Relaxed structures from a DFT study of Al on Hf's site in a stack of monoclinic HfO2(010) between Pt(111) electrodes

They can include metastable forms and reference structures, such as a clean host or a free molecule. Learned potentials proposed many of the starting structures, and made any amorphous part.

A periodic cell (AlHf55O112Pt80), relaxed in r2SCAN:
248
Lattice="10.9768 0 0 3.1423 9.7328 0 -0.1696 0.1661 30.4492" pbc="T T T"
Pt 6.234 4.58 0.014
Pt 11.856 4.741 0.005
Pt 10.535 7.214 0.046
Pt 6.648 9.644 0.013
Pt 7.551 2.169 0.085
Pt 10.296 2.293 0.068
Pt 9.062 4.776 0.071
Pt 5.117 7.106 0.11
Pt 11.989 9.55 0.09
Pt 3.79 9.632 0.11
Pt 9.332 9.599 0.07
Pt 2.323 7.15 0.198
Pt 3.45 1.427 2.268
Pt 0.699 1.468 2.321
Pt 4.895 3.821 2.261
Pt 2.15 3.867 2.253
Pt 6.398 6.244 2.305
Pt 3.661 6.25 2.326
Pt 5.128 8.755 2.31
Pt 6.16 1.411 2.419
Pt 7.656 3.823 2.356
Pt 10.385 3.856 2.352
Pt 9.133 6.284 2.388
Pt 11.87 6.305 2.401
Pt 7.873 8.713 2.383
Pt 13.355 8.732 2.442
Pt 8.915 1.414 2.472
Pt 10.601 8.737 2.473
Pt 3.506 2.97 4.543
Pt 2.054 0.542 4.601
Pt 11.74 2.968 4.62
Pt 2.268 5.396 4.617
Pt 4.985 5.374 4.586
Pt 7.705 5.384 4.616
Pt 3.74 7.833 4.648
Pt 6.466 7.838 4.582
Pt 4.78 0.539 4.66
Pt 10.3 0.546 4.706
Pt 6.251 2.945 4.657
Pt 8.99 2.965 4.741
Pt 10.475 5.401 4.651
Pt 11.99 7.848 4.716
Pt 9.231 7.857 4.677
Pt 7.555 0.564 4.81
Pt 7.868 6.943 6.845
Pt 5.115 6.977 6.836
Pt 2.119 2.08 6.882
Pt 4.863 2.066 6.908
Pt 3.616 4.522 6.885
Pt 6.328 4.458 6.907
Pt 9.092 4.509 6.946
Pt 11.806 4.528 6.88
Pt 10.606 7.009 6.935
Pt 3.815 9.39 6.941
Pt 6.561 9.357 6.926
Pt 10.354 2.082 7.016
Pt 2.395 6.973 6.988
Pt 9.281 9.394 7.008
Pt 12.057 9.429 7.068
Pt 7.663 2.14 7.155
Pt 6.479 6.089 9.04
Pt 3.462 1.149 9.14
Pt 2.204 3.724 9.059
Pt 0.603 1.151 9.201
Pt 4.971 3.597 9.237
Pt 9.255 6.053 9.193
Pt 11.949 6.133 9.2
Pt 3.778 6.199 9.238
Pt 6.241 1.217 9.287
Pt 7.868 8.408 9.309
Pt 10.635 8.565 9.3
Pt 5.143 8.545 9.36
Pt 13.378 8.526 9.441
Pt 7.719 3.685 9.46
Pt 10.441 3.652 9.458
Pt 8.904 1.236 9.697
O 2.207 3.89 11.05
O 3.398 1.062 11.141
O 0.712 1.139 11.219
O 4.387 6.114 11.222
O 4.864 3.254 11.279
O 7.815 7.643 11.285
O 10.424 8.762 11.333
O 7.563 4.389 11.461
Hf 6.396 6.143 11.826
Hf 11.549 3.013 11.85
Hf 12.385 8.862 11.908
Hf 7.978 2.557 12.241
Hf 5.212 9.664 12.214
Al 4.574 1.723 12.314
Hf 3.575 4.642 12.334
Hf 9.583 7.154 12.3
O 11.778 7.171 12.723
O 9.91 2.551 12.935
O 6.218 1.763 13.16
O 5.471 4.986 13.249
O 5.495 7.843 13.242
O 3.106 9.055 13.212
O 3.83 0.245 13.274
O 8.553 0.5 13.326
O 1.518 4.102 13.404
O 10.105 5.479 13.441
O 7.767 6.51 13.448
O 1.413 1.472 13.526
O 3.899 2.908 13.562
O 3.069 6.062 13.747
O 9.383 8.475 13.784
O 7.795 3.583 13.956
Hf 12.003 5.901 14.348
Hf 10.425 1.064 14.379
Hf 7.331 8.363 14.426
Hf 5.796 3.529 14.567
Hf 3.894 7.585 14.761
Hf 7.027 0.302 14.866
Hf 2.313 2.767 14.941
Hf 8.642 5.201 14.914
O 12.817 7.512 15.411
O 11.257 2.559 15.545
O 5.061 0.128 15.594
O 6.616 4.992 15.698
O 8.927 0.873 15.863
O 10.523 5.737 15.938
O 5.793 8.154 15.858
O 3.457 9.405 15.898
O 6.583 2.062 16.007
O 4.233 3.316 16.014
O 1.87 4.528 16.003
O 8.161 6.984 16.034
O 2.656 1.328 16.323
O 8.949 3.812 16.415
O 4.194 6.276 16.351
O 10.506 8.683 16.352
Hf 4.673 1.486 17.049
Hf 10.948 3.94 17.034
Hf 12.524 8.79 16.967
Hf 6.235 6.402 17.053
Hf 4.967 9.55 17.431
Hf 8.13 2.281 17.477
Hf 3.413 4.731 17.477
Hf 9.697 7.144 17.469
O 10.146 2.396 18.14
O 11.74 7.256 18.087
O 7 9.68 18.124
O 5.409 4.882 18.189
O 6.202 1.692 18.534
O 1.506 4.123 18.515
O 7.773 6.564 18.539
O 3.074 8.987 18.456
O 8.556 0.469 18.558
O 3.852 2.904 18.596
O 10.131 5.35 18.595
O 5.412 7.79 18.581
O 1.521 1.169 18.932
O 7.774 3.62 18.966
O 3.068 6.064 18.975
O 9.379 8.476 18.982
Hf 10.462 1.029 19.602
Hf 5.75 3.496 19.628
Hf 12.023 5.924 19.615
Hf 7.334 8.356 19.631
Hf 2.318 2.701 20.046
Hf 7.021 0.3 20.055
Hf 8.588 5.16 20.072
Hf 3.879 7.593 20.051
O 4.99 0.162 20.722
O 11.28 2.551 20.718
O 12.811 7.477 20.711
O 6.569 5.004 20.759
O 8.92 0.853 21.075
O 4.221 3.297 21.101
O 10.489 5.753 21.106
O 5.798 8.157 21.092
O 6.556 2.069 21.239
O 1.851 4.507 21.16
O 8.138 6.946 21.213
O 3.447 9.383 21.162
O 2.67 1.347 21.547
O 8.934 3.76 21.508
O 4.207 6.234 21.532
O 10.452 8.7 21.593
Hf 4.677 1.5 22.24
Hf 10.921 3.918 22.182
Hf 6.223 6.377 22.219
Hf 12.498 8.816 22.212
Hf 3.377 4.684 22.616
Hf 4.983 9.557 22.641
Hf 8.103 2.247 22.676
Hf 9.684 7.164 22.672
O 10.129 2.395 23.321
O 11.704 7.28 23.344
O 7.05 9.677 23.348
O 5.369 4.873 23.351
O 3.827 2.906 23.71
O 1.466 4.094 23.693
O 10.101 5.331 23.701
O 7.769 6.622 23.734
O 5.414 7.762 23.721
O 3.062 8.947 23.66
O 8.527 0.462 23.754
O 6.198 1.652 23.845
O 7.705 3.696 24.001
O 1.541 1.148 24.139
O 3.008 6.041 24.09
O 9.441 8.422 24.328
Hf 10.46 1.011 24.773
Hf 5.702 3.487 24.781
Hf 11.986 5.866 24.764
Hf 7.377 8.393 24.857
Hf 8.539 5.183 25.157
Hf 3.916 7.505 25.169
Hf 2.336 2.709 25.272
Hf 7.07 0.266 25.434
O 6.582 4.977 25.875
O 11.306 2.446 25.955
O 12.885 7.207 26.13
O 8.197 9.848 26.05
O 8.958 0.728 26.193
O 4.232 3.136 26.2
O 10.382 5.692 26.176
O 5.784 8.135 26.188
O 3.45 9.235 26.228
O 8.926 3.574 26.331
O 1.774 4.445 26.358
O 4.266 6.056 26.626
O 8.108 6.911 26.597
O 6.583 2.032 26.736
O 2.622 1.358 26.778
O 10.616 8.546 27.065
Hf 10.711 3.8 27.321
Hf 6.215 6.319 27.414
Hf 12.691 8.963 27.449
Hf 4.583 1.536 27.458
Hf 5.013 9.441 27.738
Hf 2.634 5.662 27.795
Hf 9.822 6.842 27.901
Hf 7.776 3.199 28.004
O 6.312 4.586 28.417
O 8.94 4.987 28.39
O 11.508 5.433 28.378
O 9.704 2.5 28.5
O 6.919 9.628 28.451
O 2.189 7.401 28.624
O 5.048 7.539 28.556
O 3.237 9.868 28.564
Pt 4.692 2.388 30.13
Pt 3.385 4.783 30.192
Pt 1.959 2.467 30.327
Pt 7.69 7.333 30.435

A periodic cell (Hf56O112Pt80), relaxed in r2SCAN:
248
Lattice="10.9768 0 0 3.1423 9.7328 0 -0.1696 0.1661 30.4492" pbc="T T T"
Pt 6.236 4.576 0.001
Pt 11.845 4.742 0.005
Pt 10.556 7.221 0.046
Pt 6.646 9.632 0.038
Pt 9.332 9.597 0.044
Pt 11.994 9.551 0.035
Pt 7.549 2.165 0.059
Pt 10.286 2.287 0.059
Pt 9.055 4.778 0.057
Pt 5.136 7.11 0.115
Pt 3.792 9.638 0.124
Pt 2.342 7.159 0.196
Pt 2.192 3.89 2.246
Pt 3.478 1.444 2.301
Pt 0.735 1.49 2.325
Pt 4.93 3.845 2.253
Pt 7.687 3.852 2.325
Pt 10.427 3.888 2.334
Pt 3.707 6.281 2.316
Pt 6.443 6.286 2.288
Pt 5.171 8.785 2.335
Pt 6.182 1.428 2.386
Pt 8.949 1.445 2.428
Pt 9.169 6.31 2.354
Pt 11.91 6.335 2.393
Pt 7.911 8.738 2.398
Pt 10.641 8.768 2.441
Pt 13.392 8.766 2.428
Pt 3.564 3.006 4.538
Pt 6.313 2.997 4.601
Pt 11.806 3.011 4.611
Pt 2.324 5.443 4.58
Pt 5.049 5.446 4.554
Pt 7.781 5.467 4.569
Pt 10.538 5.456 4.633
Pt 3.803 7.9 4.641
Pt 6.527 7.916 4.623
Pt 9.291 7.914 4.649
Pt 2.12 0.592 4.666
Pt 4.836 0.583 4.696
Pt 7.615 0.614 4.738
Pt 10.364 0.604 4.68
Pt 9.065 3.03 4.683
Pt 12.055 7.901 4.69
Pt 3.655 4.583 6.808
Pt 6.415 4.579 6.796
Pt 7.922 7.039 6.841
Pt 5.172 7.079 6.837
Pt 2.171 2.137 6.936
Pt 4.893 2.139 6.9
Pt 9.163 4.555 6.898
Pt 11.862 4.568 6.857
Pt 2.451 7.008 6.947
Pt 10.649 7.067 6.885
Pt 10.427 2.12 7.001
Pt 7.694 2.194 7.019
Pt 3.895 9.447 6.974
Pt 9.359 9.489 6.997
Pt 12.128 9.472 7
Pt 6.644 9.456 7.128
Pt 6.463 6.116 9.02
Pt 4.982 3.724 9.08
Pt 2.251 3.791 9.073
Pt 9.25 6.057 9.132
Pt 6.173 1.282 9.22
Pt 11.912 6.13 9.163
Pt 3.766 6.216 9.215
Pt 10.555 8.544 9.231
Pt 0.485 1.074 9.296
Pt 7.761 3.753 9.301
Pt 3.3 1.183 9.374
Pt 10.501 3.623 9.44
Pt 7.779 8.436 9.391
Pt 13.299 8.46 9.379
Pt 8.854 1.238 9.468
Pt 5.103 8.537 9.57
O 2.206 4.102 11.072
O 6.394 1.663 11.181
O 4.393 6.065 11.228
O 7.948 7.478 11.247
O 10.515 8.689 11.284
O 0.222 0.756 11.355
O 2.676 1.546 11.387
O 7.57 4.311 11.382
Hf 0.829 2.747 11.802
Hf 6.458 6.038 11.75
Hf 12.45 8.9 11.86
Hf 4.625 1.468 12.086
Hf 8.009 2.508 12.243
Hf 4.969 9.44 12.204
Hf 9.668 7.149 12.337
Hf 3.49 4.777 12.454
O 11.846 7.201 12.783
O 10.045 2.553 12.866
O 7.004 9.607 12.924
O 5.486 4.746 13.05
O 8.564 0.532 13.286
O 3.106 8.962 13.317
O 3.884 2.881 13.418
O 1.519 4.06 13.419
O 7.75 6.454 13.444
O 5.424 7.736 13.367
O 6.189 1.718 13.519
O 10.119 5.497 13.496
O 1.428 1.355 13.591
O 9.387 8.449 13.81
O 3.068 6.046 13.871
O 7.823 3.549 13.955
Hf 10.404 1.097 14.367
Hf 11.976 5.887 14.401
Hf 7.308 8.248 14.458
Hf 5.791 3.476 14.596
Hf 7.005 0.299 14.888
Hf 2.288 2.742 14.938
Hf 8.636 5.163 14.923
Hf 3.878 7.613 14.883
O 4.971 0.135 15.52
O 11.238 2.563 15.544
O 12.778 7.488 15.487
O 6.577 5.013 15.645
O 8.901 0.858 15.855
O 5.777 8.141 15.915
O 4.189 3.28 15.959
O 1.849 4.501 16.028
O 10.505 5.718 15.979
O 8.144 6.961 16.038
O 3.43 9.406 15.964
O 6.548 2.046 16.105
O 2.619 1.322 16.358
O 8.917 3.799 16.449
O 4.175 6.255 16.415
O 10.449 8.693 16.424
Hf 12.487 8.79 17.012
Hf 4.646 1.453 17.065
Hf 10.928 3.92 17.07
Hf 6.216 6.366 17.089
Hf 8.109 2.259 17.519
Hf 3.386 4.699 17.506
Hf 9.68 7.123 17.503
Hf 4.949 9.537 17.476
O 11.715 7.241 18.125
O 7 9.643 18.131
O 10.143 2.358 18.15
O 5.406 4.822 18.179
O 1.489 4.1 18.539
O 3.053 8.964 18.496
O 8.538 0.453 18.588
O 6.172 1.657 18.582
O 3.831 2.874 18.593
O 10.117 5.319 18.625
O 7.759 6.537 18.55
O 5.399 7.76 18.61
O 1.516 1.139 18.977
O 7.763 3.588 19.002
O 3.059 6.029 19.002
O 9.363 8.439 19.029
Hf 10.448 1.009 19.639
Hf 12.007 5.904 19.647
Hf 5.734 3.462 19.657
Hf 7.319 8.33 19.663
Hf 6.998 0.278 20.085
Hf 2.304 2.683 20.077
Hf 8.573 5.137 20.103
Hf 3.862 7.573 20.08
O 4.966 0.142 20.747
O 11.265 2.539 20.738
O 12.797 7.457 20.737
O 6.548 4.989 20.769
O 8.903 0.836 21.099
O 4.201 3.277 21.11
O 10.473 5.737 21.129
O 5.78 8.14 21.116
O 1.836 4.49 21.185
O 8.12 6.925 21.23
O 3.431 9.366 21.189
O 6.538 2.052 21.265
O 8.918 3.743 21.532
O 2.652 1.334 21.576
O 4.19 6.215 21.555
O 10.436 8.687 21.624
Hf 10.907 3.903 22.213
Hf 6.205 6.359 22.244
Hf 12.483 8.801 22.242
Hf 4.661 1.483 22.27
Hf 3.363 4.67 22.644
Hf 8.087 2.229 22.704
Hf 9.668 7.149 22.697
Hf 4.967 9.539 22.67
O 10.116 2.377 23.341
O 5.357 4.852 23.366
O 11.69 7.264 23.362
O 7.035 9.66 23.369
O 3.816 2.888 23.728
O 1.455 4.082 23.714
O 10.089 5.315 23.717
O 7.757 6.609 23.747
O 5.397 7.742 23.74
O 3.048 8.934 23.684
O 8.515 0.445 23.779
O 6.185 1.636 23.861
O 7.692 3.684 24.014
O 2.999 6.028 24.111
O 1.529 1.133 24.162
O 9.43 8.405 24.348
Hf 10.448 0.998 24.803
Hf 5.695 3.471 24.808
Hf 11.976 5.859 24.79
Hf 7.366 8.377 24.883
Hf 8.528 5.172 25.174
Hf 3.898 7.496 25.199
Hf 2.324 2.698 25.29
Hf 7.059 0.248 25.458
O 6.575 4.969 25.888
O 11.3 2.437 25.972
O 12.873 7.199 26.145
O 8.186 9.838 26.07
O 8.943 0.723 26.219
O 4.218 3.136 26.218
O 10.369 5.693 26.188
O 5.769 8.13 26.201
O 8.93 3.556 26.325
O 3.432 9.229 26.252
O 1.761 4.435 26.374
O 4.262 6.046 26.646
O 8.093 6.909 26.599
O 6.568 2.033 26.726
O 2.617 1.354 26.791
O 10.602 8.539 27.08
Hf 10.707 3.804 27.331
Hf 6.211 6.314 27.436
Hf 4.574 1.535 27.476
Hf 12.673 8.972 27.495
Hf 2.632 5.647 27.81
Hf 5.007 9.439 27.751
Hf 9.8 6.841 27.918
Hf 7.774 3.185 27.996
O 6.307 4.568 28.411
O 8.936 4.973 28.375
O 11.502 5.441 28.388
O 9.709 2.492 28.495
O 6.905 9.637 28.47
O 2.218 7.395 28.627
O 5.046 7.542 28.563
O 3.241 9.877 28.58
Pt 4.685 2.384 30.137
Pt 3.384 4.78 30.202
Pt 1.954 2.463 30.35
Pt 7.711 7.342 30.392
